Relaxed structures from a DFT study of gaseous SiFBr3; name: tribromofluorosilane

They can include metastable forms and fragments. An ion may have rearranged or come apart. Learned potentials proposed many of the starting structures.

The neutral form of SiFBr3 (3 Br, 1 F and 1 Si atoms, singlet), relaxed in ωB97X-D3(BJ):
5
pbc="F F F"
Si 0.068 -0.052 -0.038
F 1.218 -0.933 -0.675
Br 0.788 1.992 0.136
Br -0.407 -0.865 1.923
Br -1.667 -0.143 -1.345

The cation of SiFBr3 (3 Br, 1 F and 1 Si atoms, charge +1, doublet), relaxed in ωB97X-D3(BJ):
5
pbc="F F F"
Si 0.267 0.047 -0.091
F 1.309 -0.926 -0.715
Br 0.889 2.054 0.11
Br -0.718 -0.883 1.675
Br -1.746 -0.293 -0.978

The anion of SiFBr3 (3 Br, 1 F and 1 Si atoms, charge -1, doublet), relaxed in ωB97X-D3(BJ):
5
pbc="F F F"
Si 0.051 0.098 0.25
F 1.121 -0.842 -0.518
Br 1.237 2.17 -0.185
Br -0.755 -1.655 1.722
Br -1.654 0.229 -1.269
